Relaxed surfaces of RhCoO3 (R3c)

Miller indices refer to the conventional cell with roughly a = 5.0 Å, c = 13.4 Å. A slab's termination, or an adsorbate's site, needn't be the most stable one. Unless it was free, the lattice is the bulk crystal's, which may come from another functional.

A (01-12) slab (6 Co, 18 O and 6 Rh atoms), relaxed in r2SCAN with the first 10 atoms held:
30
Lattice="4.9534 0 0 0 5.3043 0 0 0 23.7522" pbc="T T F"
O 3.316 1.161 10.783
O 4.114 3.813 10.783
Co 0 2.037 11.125
Co 2.477 4.69 11.125
O 0.978 0.545 11.745
O 1.499 3.198 11.745
Rh 2.477 1.613 12.552
Rh 0 4.265 12.552
O 4.294 2.413 12.969
O 3.136 5.066 12.969
O 1.643 0.77 7.187
O 0.834 3.422 7.187
Co 0.118 1.697 7.607
Co 2.359 4.349 7.607
O 3.996 0.213 8.095
O 3.434 2.865 8.095
Rh 2.501 1.274 8.923
Rh 4.929 3.927 8.923
O 0.686 2.095 9.359
O 1.791 4.747 9.359
O 1.634 1.481 14.397
O 0.843 4.133 14.397
Co 4.947 2.374 14.759
Co 2.483 5.026 14.759
O 3.987 0.88 15.379
O 3.443 3.532 15.379
Rh 2.417 1.945 16.14
Rh 0.06 4.597 16.14
O 1.84 0.08 16.518
O 0.636 2.733 16.518

A (11-20) slab (10 Co, 30 O and 10 Rh atoms), relaxed in r2SCAN:
50
Lattice="5.3043 0 0 0.6787 7.2257 0 0 0 26.2024" pbc="T T F"
O 0.207 1.689 7.277
O 3.748 4.341 7.358
O 2.406 6.557 7.512
Rh 3.998 2.503 8.116
Co 1.576 1.082 8.181
Co 2.111 4.734 8.204
Rh 4.247 6.142 8.16
O 2.088 2.931 8.789
O 3.478 0.751 8.986
O 0.541 5.319 9.125
O 3.209 5.336 9.636
O 0.833 0.74 9.83
O 4.703 2.916 9.962
Co 4.35 1.078 10.619
Rh 1.282 2.515 10.616
Co 4.7 4.698 10.609
Rh 1.62 6.13 10.625
O 5.075 6.533 11.285
O 1.164 4.355 11.454
O 2.853 1.707 11.604
O 0.211 1.709 12.131
O 3.815 4.354 12.256
O 2.418 6.545 12.446
Co 1.7 1.09 13.106
Rh 3.93 2.509 13.101
Co 2.039 4.703 13.097
Rh 4.27 6.122 13.102
O 2.078 2.932 13.756
O 3.476 0.741 13.946
O 0.55 5.321 14.071
O 3.193 5.319 14.599
O 0.824 0.743 14.749
O 4.735 2.92 14.917
Co 4.36 1.085 15.593
Rh 1.28 2.517 15.577
Co 4.689 4.691 15.583
Rh 1.621 6.128 15.587
O 5.042 6.529 16.24
O 1.172 4.352 16.373
O 2.869 1.723 16.566
O 0.202 1.706 17.077
O 3.817 4.364 17.217
O 2.427 6.544 17.414
Co 1.772 1.122 17.999
Rh 3.908 2.529 18.042
Co 1.915 4.695 18.021
Rh 4.338 6.116 18.087
O 2.067 2.944 18.69
O 3.408 0.728 18.845
O 0.546 5.302 18.925

A (0001) slab (6 Co, 18 O and 6 Rh atoms), relaxed in r2SCAN with the first 12 atoms held:
30
Lattice="4.9534 0 0 -2.4767 4.2897 0 0 0 27.3302" pbc="T T F"
Co 0 0 11.225
Rh 0 2.86 11.637
O 3.455 0.104 12.536
O 0.84 1.246 12.536
O 3.136 2.94 12.536
Co 2.477 1.43 13.459
Rh 0 0 13.871
O 1.817 0.08 14.77
O 3.976 1.534 14.77
O 1.637 2.676 14.77
Co 0 2.86 15.693
Rh 2.477 1.43 16.105
Rh 0 0 7.49
O 0.911 1.581 8.07
O -1.563 2.711 8.07
O 0.652 4.288 8.07
Co 0 2.86 9.053
Rh 2.477 1.43 9.29
O -0.689 1.504 10.296
O 1.518 2.941 10.296
O -0.829 4.134 10.296
O 0.666 1.489 17.002
O -1.52 2.969 17.002
O 0.854 4.122 17.002
Co 0 0 18.048
Rh 0 2.86 18.298
O 1.511 0.048 19.222
O 4.156 1.284 19.222
O 1.763 2.957 19.222
Co 2.477 1.43 19.66

A (10-14) slab (8 Co, 24 O and 8 Rh atoms), relaxed in r2SCAN with the first 16 atoms held:
40
Lattice="4.9534 0 0 0 7.2575 0 0 0 24.007" pbc="T T F"
Co 0 1.241 10.013
Co 0 4.87 10.013
Rh 2.477 2.621 10.568
Rh 2.477 6.25 10.568
O 1.637 0.818 10.853
O 3.316 4.447 10.853
O 3.976 1.718 11.556
O 0.978 5.347 11.556
O 1.817 2.864 12.451
O 3.136 6.493 12.451
Co 2.477 0.993 12.653
Co 2.477 4.622 12.653
Rh 0 2.373 13.209
Rh 0 6.002 13.209
O 0.84 0.57 13.494
O 4.114 4.199 13.494
O 1.852 3.36 7.197
O 3.101 6.988 7.197
Co 2.543 1.49 7.511
Co 2.41 5.119 7.511
Rh 0.028 2.883 7.876
Rh 4.925 6.511 7.876
O 0.827 1.067 8.141
O 4.126 4.696 8.141
O 3.483 2.015 8.935
O 1.47 5.644 8.935
O 0.662 3.106 9.824
O 4.291 6.735 9.824
O 3.447 1.457 14.19
O 1.506 5.086 14.19
O 0.695 2.604 15.09
O 4.258 6.233 15.09
Co 0.047 0.736 15.314
Co 4.907 4.364 15.314
Rh 2.59 2.063 15.892
Rh 2.363 5.692 15.892
O 1.627 0.283 16.078
O 3.326 3.912 16.078
O 4.042 1.196 16.723
O 0.911 4.825 16.723
